Relaxed structures from a DFT study of N on O's site in amorphous Ga-Zn oxide (Ga:Zn = 5:1)

They can include metastable forms and reference structures, such as a clean host or a free molecule. Learned potentials proposed many of the starting structures, and made any amorphous part.

A periodic cell (Ga60NO101Zn12, charge +1), relaxed in r2SCAN:
174
Lattice="12.8299 0 0 0 12.8299 0 0 0 12.8299" pbc="T T T"
O 12.77 9.153 -0.001
O 10.033 4.735 0.129
O 12.232 6.622 0.129
Ga 1.225 7.577 0.085
O 0.018 4.061 0.411
Ga 5.508 6.779 0.381
O 2.946 3.142 0.538
Ga 11.235 8.184 0.498
O 0.306 11.701 0.632
O 4.814 5.064 0.717
Ga 8.479 4.055 0.853
O 4.184 7.913 0.875
O 2.985 0.358 1.046
Ga 7.223 1.256 0.99
O 8.816 2.233 1.029
Ga 0.277 2.345 1.008
Ga 2.989 4.959 1.029
O 11.453 1.486 1.148
O 5.638 11.251 1.183
Ga 8.994 11.445 1.151
Ga 11.566 5.073 1.279
Ga 8.425 8.217 1.399
O 5.812 2.41 1.471
O 6.874 7.169 1.547
O 2.941 10.189 1.502
Ga 3.921 11.75 1.616
Ga 11.793 12.525 1.621
Zn 0.93 9.922 1.777
Ga 2.97 1.942 1.939
O 1.558 7.931 1.906
O 7.743 12.627 1.991
O 8.132 9.937 2.096
O 11.272 8.672 2.307
O 10.458 11.435 2.345
Zn 10.077 2.198 2.524
O 7.891 4.423 2.508
O 9.152 6.873 2.518
O 1.22 2.135 2.632
Zn 3.588 8.534 2.6
O 2.257 5.154 2.717
O 11.049 3.841 2.769
O 12.115 6.104 2.834
Ga 6.745 10.99 2.781
Zn 6.197 3.446 3.086
Ga 7.407 6.139 3.095
Ga 1.089 6.572 3.066
O 12.218 0.338 3.349
O 3.789 2.532 3.432
Ga 10.657 7.325 3.441
O 0.039 10.393 3.45
O 4.399 12.395 3.434
Ga 11.01 10.148 3.599
O 5.457 9.842 3.657
O 5.913 5.162 3.862
O 9.481 1.195 4.138
O 6.402 1.787 4.149
Zn 2.208 3.776 4.182
O 2.808 9.845 4.167
O 4.22 7.442 4.309
Ga 0.769 1.125 4.369
Ga 4.659 1.202 4.357
Ga 11.5 4.636 4.368
O 7.299 7.379 4.54
O 7.232 11.733 4.483
Ga 7.77 0.672 4.554
O 10.115 8.806 4.577
Ga 4.255 10.945 4.607
Ga 10.946 0.235 4.689
O 1.372 7.286 4.71
Ga 1.23 10.794 4.724
O 10.573 6.163 4.95
O 1.848 12.504 4.871
Ga 4.678 5.768 5.002
Ga 5.784 8.488 4.971
O 0.391 4.832 5.103
O 10.815 11.335 5.268
O 1.404 2.486 5.471
Ga 2.734 8.416 5.476
Ga 8.565 8.401 5.508
O 3.499 4.491 5.564
O 12.225 0.915 5.809
O 11.082 3.605 5.957
O 7.102 9.415 5.965
O 4.054 1.419 6.102
O 1.323 9.74 6.222
Ga 1.134 6.166 6.271
O 4.437 8.926 6.33
O 4.293 11.523 6.328
Ga 7.218 11.341 6.369
O 7.476 0.458 6.462
Ga 0.161 3.404 6.573
Ga 10.879 6.809 6.63
Ga 4.108 3.155 6.677
Zn 2.797 12.802 6.65
O 5.374 6.203 6.786
O 6.052 3.323 6.9
O 2.551 7.212 6.921
O 12.591 7.309 7.076
O 9.414 7.81 7.064
Ga 10.522 11.232 7.116
Ga 9.758 4.057 7.213
O 8.804 10.721 7.181
O 8.325 5.323 7.383
Ga 7.175 1.927 7.506
Ga 6.562 5.011 7.548
Ga 0.271 9.04 7.52
Ga 12.561 0.607 7.596
O 1.121 4.764 7.584
Ga 4.157 7.19 7.85
Ga 4.624 10.225 7.775
O 8.915 2.541 7.851
O 1.252 12.414 7.871
O 10.749 5.47 7.959
O 11.505 9.899 7.971
O 6.376 10.819 8.041
O 12.632 2.363 8.143
O 10.927 12.755 8.121
O 3.643 3.442 8.449
Ga 7.803 9.66 8.437
Ga 9.017 6.731 8.734
O 4.558 8.657 8.909
O 7.477 7.888 8.971
O 1.268 9.311 9.031
O 3.528 11.289 9.001
Zn 9.817 1.299 9.114
Ga 2.25 4.857 9.083
O 6.285 1.705 9.163
Ga 1.668 11.123 9.178
O 3.452 6.233 9.293
Zn 12.03 6.206 9.307
O 6.236 4.663 9.37
Ga 5.119 3.172 9.544
O 10.597 7.541 9.555
Ga 10.646 9.333 9.583
O 8.968 10.08 9.798
Zn 12.636 2.825 10
Zn 2.264 7.758 9.967
O 0.927 6.276 10.103
O 8.709 0.077 10.162
O 8.877 5.443 10.245
Zn 5.886 8.201 10.258
O 1.653 3.752 10.539
Ga 4.136 12.109 10.547
Ga 7.022 0.656 10.561
O 11.862 4.606 10.591
O 10.093 2.507 10.716
O 5.933 11.992 10.788
O 3.132 0.784 10.858
Ga 7.145 5.348 10.856
O 11.134 10.54 10.895
O 1.04 11.594 10.851
Ga 10.127 4.324 11.108
Ga 9.39 11.417 11.112
O 4.471 3.208 11.244
O 12.641 1.477 11.376
Ga 2.663 2.487 11.534
O 6.173 6.74 11.483
Ga 0.588 5.083 11.636
O 2.295 8.542 11.728
O 5.376 9.395 11.742
Ga 12.627 10.751 11.897
O 6.661 1.491 12.102
O 3.439 11.299 12.085
Zn 10.588 1.367 12.188
Ga 1.961 12.652 12.213
N 0.998 1.518 12.26
O 7.186 4.227 12.327
Ga 6.261 10.877 12.277
O 8.061 10.996 12.377
O 1.996 5.874 12.622
Ga 3.667 9.409 12.593
O 10.206 12.311 12.682
Ga 5.523 3.4 12.766
O 9.54 8.432 12.817

A periodic cell (Ga60NO101Zn12, charge +1), relaxed in HSE06:
174
Lattice="12.8299 0 0 0 12.8299 0 0 0 12.8299" pbc="T T T"
O 9.548 8.417 0.005
O 12.77 9.152 0.005
O 10.036 4.729 0.135
O 12.234 6.622 0.14
Ga 1.22 7.566 0.094
O 0.013 4.051 0.408
Ga 5.509 6.777 0.381
O 2.939 3.13 0.534
Ga 11.24 8.181 0.512
O 0.29 11.7 0.63
O 4.802 5.067 0.702
Ga 8.48 4.061 0.862
O 4.199 7.923 0.872
O 2.986 0.344 1.037
Ga 7.232 1.268 0.99
Ga 0.275 2.332 0.993
Ga 2.983 4.943 1.027
O 11.456 1.472 1.14
O 8.812 2.248 1.056
Ga 8.988 11.445 1.141
O 5.631 11.254 1.186
Ga 11.572 5.065 1.283
Ga 8.422 8.222 1.404
O 5.83 2.426 1.47
O 6.878 7.165 1.543
O 2.938 10.186 1.498
Ga 3.916 11.742 1.626
Ga 11.794 12.519 1.634
Zn 0.925 9.914 1.775
Ga 2.951 1.924 1.927
O 1.561 7.917 1.909
O 7.738 12.623 1.968
O 8.124 9.943 2.088
O 11.283 8.669 2.316
O 10.456 11.425 2.33
Zn 10.088 2.198 2.531
O 7.9 4.443 2.513
O 9.143 6.894 2.534
O 1.208 2.1 2.609
Zn 3.583 8.529 2.594
O 2.246 5.141 2.71
O 11.056 3.845 2.778
O 12.113 6.105 2.833
Ga 6.747 11 2.778
Zn 6.226 3.45 3.094
Ga 7.404 6.151 3.098
Ga 1.087 6.561 3.07
O 12.192 0.35 3.354
O 3.772 2.512 3.414
Ga 10.655 7.329 3.444
O 0.036 10.41 3.445
O 4.381 12.394 3.441
Ga 11.01 10.151 3.595
O 5.463 9.857 3.661
O 5.92 5.168 3.865
O 9.472 1.19 4.147
O 6.391 1.788 4.157
Zn 2.234 3.77 4.183
O 2.81 9.849 4.167
O 4.232 7.443 4.313
Ga 0.754 1.121 4.362
Ga 4.649 1.204 4.351
Ga 11.498 4.644 4.373
O 7.292 7.383 4.548
O 7.221 11.752 4.481
Ga 7.762 0.684 4.571
O 10.11 8.812 4.569
Ga 4.256 10.943 4.614
Ga 10.935 0.237 4.701
O 1.391 7.277 4.705
Ga 1.233 10.79 4.718
O 1.827 12.504 4.873
Ga 4.693 5.775 5.01
O 10.583 6.172 4.951
Ga 5.788 8.503 4.966
O 0.379 4.848 5.116
O 10.808 11.338 5.269
O 1.373 2.499 5.44
Ga 2.744 8.414 5.468
Ga 8.567 8.399 5.503
O 3.529 4.48 5.557
O 12.22 0.908 5.811
O 7.116 9.428 5.949
O 11.077 3.616 5.961
O 4.042 1.433 6.09
O 1.314 9.73 6.206
Ga 1.133 6.176 6.272
O 4.441 8.946 6.309
O 4.282 11.526 6.33
Ga 7.228 11.343 6.362
O 7.472 0.464 6.468
Ga 0.16 3.415 6.566
Ga 10.881 6.81 6.634
Zn 2.791 12.803 6.642
Ga 4.127 3.158 6.684
O 5.373 6.195 6.8
O 6.063 3.324 6.914
O 2.565 7.212 6.908
O 12.592 7.318 7.065
O 9.412 7.803 7.053
Ga 10.526 11.233 7.115
Ga 9.757 4.062 7.217
O 8.807 10.73 7.181
O 8.325 5.323 7.401
Ga 7.181 1.929 7.517
Ga 0.27 9.046 7.511
Ga 12.564 0.61 7.592
O 1.135 4.767 7.578
Ga 6.565 5.011 7.563
O 8.917 2.544 7.85
Ga 4.629 10.225 7.768
Ga 4.153 7.183 7.855
O 1.25 12.415 7.879
O 10.747 5.473 7.957
O 11.506 9.902 7.969
O 6.38 10.815 8.025
O 12.645 2.365 8.132
O 10.934 12.755 8.114
Ga 7.81 9.668 8.431
O 3.66 3.45 8.451
Ga 9.017 6.738 8.735
O 4.584 8.65 8.884
O 7.494 7.903 8.975
O 1.267 9.316 9.018
O 3.528 11.276 9.007
Zn 9.81 1.292 9.113
Ga 2.248 4.854 9.082
O 6.291 1.713 9.17
Ga 1.669 11.124 9.181
O 3.431 6.24 9.29
Zn 12.01 6.201 9.329
O 6.241 4.664 9.384
O 10.592 7.551 9.543
Ga 5.125 3.175 9.554
Ga 10.648 9.341 9.58
O 8.976 10.092 9.785
Zn 12.642 2.826 9.992
Zn 2.233 7.754 9.974
O 0.916 6.262 10.108
O 8.699 0.077 10.165
O 8.884 5.442 10.253
Zn 5.891 8.206 10.261
O 1.661 3.748 10.538
Ga 7.017 0.66 10.568
O 11.861 4.6 10.601
Ga 4.129 12.097 10.551
O 10.112 2.504 10.714
O 5.922 12.009 10.809
O 3.131 0.774 10.86
Ga 7.155 5.354 10.865
O 11.131 10.532 10.9
O 1.036 11.583 10.854
Ga 10.128 4.316 11.117
Ga 9.38 11.414 11.11
O 4.478 3.189 11.251
O 12.663 1.475 11.369
Ga 2.663 2.476 11.535
O 6.18 6.743 11.486
Ga 0.592 5.07 11.637
O 2.292 8.523 11.74
O 5.366 9.408 11.733
Ga 12.62 10.748 11.901
O 6.686 1.506 12.104
O 3.427 11.288 12.078
Zn 10.615 1.346 12.173
N 0.994 1.51 12.246
Ga 1.961 12.647 12.207
O 7.189 4.24 12.338
Ga 6.255 10.88 12.284
O 8.054 10.978 12.372
O 1.983 5.862 12.633
Ga 3.662 9.406 12.591
O 10.186 12.306 12.667
Ga 5.531 3.406 12.767

A periodic cell (Ga60O102Zn12), relaxed in r2SCAN:
174
Lattice="12.8299 0 0 0 12.8299 0 0 0 12.8299" pbc="T T T"
O 9.547 8.468 0.002
O 12.768 9.224 0.029
O 12.246 6.657 0.105
Ga 1.208 7.556 0.075
O 10.013 4.85 0.212
O 0.019 4.064 0.39
Ga 5.499 6.803 0.373
O 3.017 3.169 0.518
Ga 11.243 8.21 0.502
O 0.304 11.825 0.535
O 4.794 5.109 0.739
O 4.181 7.955 0.848
O 11.415 1.532 0.931
Ga 0.244 2.319 0.896
Ga 8.483 4.038 0.86
O 3.017 0.336 1.009
Ga 7.18 1.268 1.04
Ga 2.974 4.978 1.019
Ga 8.949 11.407 1.141
O 8.758 2.231 1.15
O 5.611 11.216 1.159
Ga 11.564 5.064 1.291
Ga 8.417 8.22 1.397
Ga 11.653 12.556 1.445
O 5.778 2.436 1.514
O 6.862 7.182 1.545
O 2.896 10.197 1.468
Ga 3.911 11.73 1.623
Zn 0.909 9.935 1.748
Ga 2.944 1.927 1.88
O 1.557 7.911 1.891
O 7.698 12.597 1.981
O 8.099 9.926 2.106
O 11.293 8.653 2.318
O 10.441 11.393 2.292
O 1.181 2.068 2.498
Zn 10.133 2.162 2.514
O 7.904 4.442 2.526
O 9.139 6.895 2.525
Zn 3.556 8.545 2.572
O 2.236 5.145 2.706
O 11.095 3.804 2.772
O 12.104 6.101 2.819
Ga 6.717 11.002 2.773
Zn 6.244 3.455 3.109
Ga 7.405 6.146 3.091
Ga 1.074 6.565 3.063
O 12.064 0.444 3.21
O 3.728 2.498 3.399
Ga 10.649 7.315 3.448
O 0.032 10.435 3.404
O 4.405 12.375 3.424
O 5.441 9.84 3.63
Ga 11.004 10.146 3.567
O 5.916 5.165 3.873
O 9.44 1.201 4.144
O 2.8 9.843 4.129
Ga 0.701 1.12 4.237
O 6.364 1.791 4.16
Zn 2.256 3.774 4.156
Ga 4.62 1.198 4.332
O 4.219 7.433 4.298
Ga 11.485 4.61 4.379
O 7.292 7.371 4.544
O 7.191 11.755 4.486
Ga 10.911 0.228 4.649
Ga 7.74 0.693 4.585
O 10.113 8.796 4.573
Ga 4.251 10.927 4.615
O 1.379 7.292 4.694
Ga 1.229 10.8 4.684
O 1.822 12.522 4.764
O 10.562 6.144 4.945
Ga 5.779 8.49 4.939
Ga 4.686 5.772 5.013
O 0.372 4.862 5.103
O 10.774 11.31 5.176
O 1.357 2.492 5.314
Ga 2.738 8.421 5.453
Ga 8.559 8.408 5.505
O 3.535 4.464 5.559
O 12.249 0.847 5.721
O 11.08 3.566 5.941
O 7.086 9.421 5.928
O 4.017 1.431 6.077
O 1.315 9.744 6.184
Ga 1.127 6.18 6.264
O 4.428 8.985 6.265
O 4.232 11.55 6.318
Ga 7.213 11.343 6.354
O 7.471 0.463 6.483
Ga 0.204 3.395 6.511
Zn 2.724 0.001 6.58
Ga 10.874 6.788 6.632
Ga 4.165 3.145 6.684
O 5.373 6.19 6.807
O 6.102 3.301 6.935
O 2.566 7.219 6.9
O 12.589 7.32 7.036
Ga 10.511 11.201 7.027
O 9.4 7.785 7.053
O 8.792 10.679 7.139
Ga 9.794 4.019 7.241
O 8.353 5.303 7.419
O 1.17 4.759 7.54
Ga 0.265 9.047 7.488
Ga 12.517 0.601 7.553
Ga 7.264 1.916 7.577
Ga 6.587 5.007 7.559
Ga 4.598 10.238 7.747
O 1.225 12.387 7.812
O 8.998 2.508 7.926
O 10.798 5.433 7.934
Ga 4.136 7.148 7.873
O 11.489 9.882 7.92
O 10.871 12.735 7.929
O 12.799 2.347 8.039
O 6.354 10.829 8.014
Ga 7.787 9.687 8.431
O 3.672 3.439 8.451
Ga 8.979 6.771 8.745
O 7.444 7.923 8.945
O 4.544 8.648 8.861
O 1.252 9.319 9.009
O 3.525 11.291 8.998
Ga 2.233 4.802 9.066
Ga 1.661 11.142 9.143
O 6.314 1.723 9.198
Zn 9.992 1.324 9.28
Zn 11.963 6.133 9.343
O 3.396 6.216 9.305
O 6.24 4.692 9.382
Ga 5.155 3.185 9.547
O 10.598 7.551 9.515
Ga 10.646 9.346 9.542
O 8.968 10.089 9.776
Zn 12.657 2.663 9.989
Zn 2.187 7.731 9.952
O 0.874 6.219 10.091
O 8.714 0.083 10.197
Zn 5.864 8.213 10.232
O 8.852 5.594 10.292
O 11.558 1.221 10.415
O 1.61 3.676 10.519
Ga 4.132 12.126 10.537
Ga 7.066 0.723 10.622
O 11.792 4.503 10.613
O 1.036 11.64 10.811
O 5.931 12.05 10.789
O 3.111 0.795 10.863
Ga 7.135 5.363 10.887
O 11.124 10.524 10.884
O 9.351 2.735 11.046
Ga 9.393 11.418 11.107
O 4.489 3.243 11.239
Ga 10.036 4.381 11.174
Ga 2.717 2.5 11.54
O 6.133 6.762 11.469
Ga 0.55 5.039 11.611
O 2.258 8.525 11.707
O 5.342 9.425 11.682
Ga 12.627 10.79 11.853
Zn 10.406 1.418 12.013
O 3.408 11.293 12.044
O 6.59 1.498 12.164
Ga 6.24 10.895 12.245
Ga 1.941 12.674 12.215
O 1.156 1.581 12.293
O 7.135 4.305 12.403
O 8.043 10.965 12.354
Ga 3.638 9.423 12.548
O 1.979 5.85 12.586
O 10.177 12.295 12.724
Ga 5.497 3.429 12.807

A periodic cell (Ga60NO101Zn12, net moment 1 μB), relaxed in r2SCAN:
174
Lattice="12.8299 0 0 0 12.8299 0 0 0 12.8299" pbc="T T T"
O 9.52 8.545 0.042
O 10.049 12.328 0.007
O 10.087 4.679 0.139
Ga 1.157 7.597 0.076
Ga 5.457 3.672 0.162
O 12.16 6.662 0.281
O 0.106 4.045 0.411
Ga 5.544 6.947 0.396
Ga 11.212 8.248 0.54
O 3.19 3.313 0.618
O 3.632 0.689 0.662
O 0.077 11.697 0.683
Ga 0.225 2.249 0.832
O 4.817 5.28 0.858
O 4.186 8.023 0.945
O 11.38 1.534 1.011
Ga 8.556 4.081 0.961
Ga 3.756 11.784 1.026
Ga 7.178 1.277 1.118
Ga 2.986 5.087 1.169
O 5.529 11.164 1.154
Ga 8.833 11.408 1.242
O 8.805 2.257 1.309
Ga 11.63 5.084 1.268
Ga 8.402 8.28 1.444
O 5.857 2.492 1.513
O 2.774 10.326 1.511
Ga 11.509 12.56 1.491
O 6.873 7.222 1.604
Zn 0.823 10.034 1.772
Ga 3.174 1.924 1.856
O 1.52 7.972 1.943
O 7.976 9.952 2.147
O 7.593 12.617 2.097
O 1.349 1.736 2.257
O 11.279 8.773 2.335
O 10.303 11.489 2.449
O 9.155 6.936 2.529
O 7.939 4.493 2.595
Zn 3.492 8.747 2.588
Zn 10.223 2.191 2.688
O 11.108 3.888 2.7
O 2.208 5.166 2.831
Ga 6.535 11.016 2.802
O 12.107 6.145 2.94
Ga 7.399 6.186 3.147
Ga 1.075 6.645 3.139
Zn 6.356 3.435 3.225
O 12.033 0.495 3.34
O 3.752 2.495 3.471
Ga 10.636 7.447 3.459
O 12.818 10.467 3.497
O 4.481 12.416 3.493
O 5.349 9.782 3.693
Ga 10.967 10.251 3.66
O 5.915 5.142 3.93
Ga 0.866 1.019 3.957
O 9.463 1.124 4.208
O 6.414 1.775 4.221
Zn 2.332 3.759 4.205
O 2.762 9.753 4.233
Ga 11.363 4.8 4.295
Ga 4.664 1.175 4.394
O 4.196 7.357 4.424
O 7.185 11.652 4.52
Ga 7.754 0.579 4.553
O 7.278 7.382 4.587
O 10.032 8.916 4.578
Ga 4.164 10.97 4.569
Ga 10.972 0.295 4.841
Ga 1.196 10.717 4.782
O 1.797 12.46 4.798
O 1.333 7.119 4.86
O 1.064 2.541 4.955
O 10.471 6.304 4.952
Ga 5.726 8.458 5.015
Ga 4.699 5.712 5.117
O 10.922 11.382 5.381
O 10.586 3.533 5.481
O 0.024 4.809 5.521
Ga 2.704 8.263 5.537
Ga 8.55 8.397 5.566
O 3.518 4.399 5.67
O 12.205 1.019 6.024
Ga 12.383 2.987 6.046
O 7.042 9.362 6.035
O 3.958 1.406 6.118
O 1.283 9.63 6.25
O 4.228 11.426 6.342
O 4.397 8.804 6.449
Ga 7.207 11.281 6.4
O 7.46 0.378 6.478
Ga 1.093 5.963 6.536
Zn 2.761 12.732 6.604
Ga 10.877 6.757 6.663
Ga 4.232 3.091 6.758
O 5.386 6.087 6.903
O 6.126 3.245 6.961
O 2.552 7.06 7.018
O 9.431 7.805 7.096
O 12.582 7.215 7.228
O 8.815 10.633 7.174
Ga 10.524 11.193 7.2
Ga 9.947 3.874 7.272
Ga 7.252 1.836 7.543
O 8.39 5.238 7.468
Ga 6.644 4.94 7.639
Ga 0.229 8.951 7.553
O 1.224 12.204 7.725
Ga 12.562 0.556 7.806
O 11.609 2.895 7.761
Ga 4.648 10.174 7.813
O 8.909 2.469 7.941
Ga 4.193 7.196 7.894
O 1.221 4.68 8.001
O 10.753 5.47 7.997
O 11.514 9.857 8.053
O 6.394 10.781 8.098
O 10.928 12.675 8.222
Ga 7.829 9.583 8.454
O 3.85 3.357 8.558
Ga 9.061 6.623 8.742
O 7.507 7.806 8.975
O 4.602 8.636 8.984
O 1.293 9.176 9.027
Ga 1.702 10.947 9.025
O 3.535 11.225 9.024
Zn 12.816 3.456 9.127
Zn 9.915 1.316 9.202
O 6.374 1.579 9.217
Ga 2.628 4.707 9.171
O 0.381 1.512 9.252
O 3.552 6.246 9.417
Zn 12.041 6.279 9.423
O 6.333 4.581 9.477
O 10.565 7.523 9.635
Ga 5.316 3.047 9.665
Ga 10.649 9.308 9.671
O 8.958 10.012 9.847
Zn 2.263 7.669 10.016
O 8.793 12.771 10.103
Zn 5.978 8.103 10.249
O 8.965 5.385 10.325
O 3.118 0.898 10.459
O 0.775 6.498 10.47
Ga 7.128 0.516 10.576
Ga 1.233 0.64 10.583
O 11.977 4.521 10.567
O 0.937 11.639 10.605
Ga 4.039 12.132 10.571
O 1.973 3.827 10.704
O 10.038 2.44 10.849
O 5.844 12.073 10.905
Ga 7.253 5.287 10.958
O 11.134 10.559 10.972
Ga 10.244 4.234 11.126
Ga 9.381 11.351 11.177
O 4.75 2.99 11.4
O 6.215 6.664 11.526
Ga 0.737 5 11.639
Ga 2.94 2.459 11.713
O 2.29 8.538 11.732
O 5.49 9.24 11.768
Ga 12.694 10.81 11.913
O 3.565 11.157 12.042
O 7.475 1.263 12.168
N 1.207 1.638 12.166
Ga 6.217 10.822 12.279
Zn 9.654 1.416 12.422
O 8.012 10.947 12.398
O 7.21 4.217 12.473
Ga 3.713 9.326 12.502
O 1.994 5.925 12.748
O 12.768 9.155 12.778

A periodic cell (Ga60NO101Zn12, net moment 1 μB), relaxed in HSE06:
174
Lattice="12.8299 0 0 0 12.8299 0 0 0 12.8299" pbc="T T T"
O 10.031 12.335 0.014
O 10.087 4.681 0.142
Ga 1.166 7.601 0.079
O 9.525 8.535 0.064
Ga 5.442 3.681 0.172
O 12.165 6.673 0.288
O 0.102 4.043 0.407
Ga 5.543 6.939 0.42
Ga 11.219 8.252 0.549
O 3.197 3.293 0.618
O 3.667 0.668 0.651
O 0.025 11.712 0.656
Ga 0.214 2.248 0.831
O 4.779 5.293 0.849
O 4.247 8.139 0.882
O 11.372 1.542 1.019
Ga 8.554 4.09 0.963
Ga 3.732 11.757 1.014
Ga 7.174 1.293 1.121
O 5.503 11.136 1.15
Ga 2.954 5.058 1.165
Ga 8.816 11.414 1.25
O 8.798 2.27 1.315
Ga 11.637 5.091 1.267
O 5.869 2.517 1.521
Ga 8.398 8.29 1.459
Ga 11.475 12.569 1.484
O 6.88 7.207 1.61
O 2.663 10.495 1.696
Ga 3.172 1.887 1.84
Zn 0.762 10.098 1.769
O 1.554 7.959 1.933
O 7.952 9.962 2.14
O 7.564 12.616 2.072
O 1.348 1.704 2.23
O 11.287 8.782 2.337
O 10.29 11.489 2.448
O 9.153 6.96 2.548
Zn 3.423 8.848 2.493
O 7.967 4.507 2.602
Zn 10.216 2.215 2.695
O 11.118 3.906 2.701
O 2.195 5.143 2.826
Ga 6.513 11.036 2.813
O 12.121 6.156 2.933
Ga 1.091 6.639 3.135
Zn 6.402 3.436 3.238
Ga 7.411 6.189 3.161
O 12.031 0.489 3.337
O 3.733 2.442 3.461
Ga 10.647 7.457 3.457
O 12.796 10.466 3.525
O 4.55 12.398 3.538
O 5.361 9.784 3.711
Ga 10.953 10.264 3.673
Ga 0.871 1.001 3.935
O 5.944 5.135 3.944
O 9.465 1.133 4.216
O 6.428 1.783 4.24
Zn 2.352 3.734 4.208
Ga 11.384 4.812 4.294
O 2.78 9.725 4.261
Ga 4.683 1.17 4.402
O 4.222 7.328 4.461
O 7.214 11.663 4.524
Ga 7.762 0.589 4.585
O 7.281 7.378 4.599
O 10.029 8.919 4.573
Ga 4.17 10.953 4.585
Ga 10.976 0.303 4.838
Ga 1.216 10.697 4.767
O 1.797 12.448 4.787
O 1.044 2.529 4.923
O 10.504 6.315 4.946
O 1.352 7.104 4.854
Ga 5.729 8.453 5.015
Ga 4.73 5.694 5.135
O 10.886 11.399 5.382
O 10.595 3.546 5.476
O 0.04 4.801 5.516
Ga 2.73 8.236 5.526
Ga 8.552 8.395 5.559
O 3.555 4.368 5.661
O 12.201 1.017 6.031
Ga 12.384 2.983 6.03
O 7.053 9.365 6.027
O 3.969 1.401 6.121
O 1.273 9.627 6.241
Ga 7.215 11.275 6.394
O 4.206 11.402 6.359
O 7.456 0.377 6.494
Ga 1.089 5.967 6.535
O 4.412 8.789 6.459
Zn 2.758 12.725 6.589
Ga 10.88 6.758 6.661
Ga 4.25 3.076 6.769
O 5.39 6.064 6.926
O 6.136 3.238 6.988
O 2.553 7.053 7.013
O 9.432 7.795 7.08
O 12.581 7.22 7.215
O 8.815 10.64 7.182
Ga 10.52 11.2 7.199
Ga 9.959 3.869 7.266
O 8.393 5.227 7.484
Ga 0.219 8.958 7.535
Ga 7.262 1.832 7.56
O 11.619 2.904 7.744
Ga 6.652 4.931 7.659
O 1.23 12.213 7.739
Ga 12.562 0.552 7.805
Ga 4.648 10.159 7.821
O 8.921 2.464 7.936
Ga 4.192 7.187 7.887
O 1.228 4.677 7.998
O 10.75 5.471 7.989
O 11.503 9.858 8.046
O 6.393 10.77 8.088
O 10.932 12.674 8.225
Ga 7.833 9.591 8.447
O 3.862 3.349 8.565
Ga 9.066 6.617 8.732
O 7.531 7.809 8.954
O 4.606 8.615 8.98
O 1.274 9.184 9.012
Ga 1.7 10.947 9.024
Zn 12.817 3.457 9.115
O 3.533 11.198 9.056
Zn 9.909 1.311 9.212
O 6.386 1.593 9.233
Ga 2.631 4.694 9.166
O 0.367 1.508 9.253
O 3.535 6.238 9.402
Zn 12.016 6.272 9.437
O 6.338 4.587 9.497
O 10.554 7.531 9.62
Ga 5.323 3.055 9.676
Ga 10.637 9.313 9.657
O 8.952 10.017 9.844
Zn 2.219 7.646 9.974
O 8.779 12.772 10.12
Zn 6.023 8.074 10.209
O 8.963 5.391 10.337
O 3.102 0.879 10.479
O 0.753 6.485 10.472
Ga 7.12 0.528 10.593
Ga 1.219 0.639 10.578
O 11.971 4.511 10.567
O 0.926 11.64 10.603
Ga 4.021 12.118 10.595
O 1.977 3.825 10.704
O 10.032 2.445 10.855
Ga 7.256 5.298 10.976
O 11.121 10.551 10.969
O 5.816 12.117 10.952
Ga 10.241 4.234 11.132
Ga 9.374 11.349 11.18
O 4.747 2.994 11.405
O 6.214 6.675 11.544
Ga 0.734 4.993 11.633
O 5.548 9.3 11.639
Ga 2.938 2.453 11.709
O 2.302 8.501 11.702
Ga 12.678 10.811 11.902
O 3.535 11.1 12.051
O 7.474 1.282 12.175
N 1.195 1.643 12.159
Ga 3.803 9.264 12.297
Ga 6.228 10.847 12.292
Zn 9.639 1.422 12.426
O 8.017 10.947 12.401
O 7.197 4.238 12.493
O 1.981 5.918 12.751
O 12.781 9.162 12.78
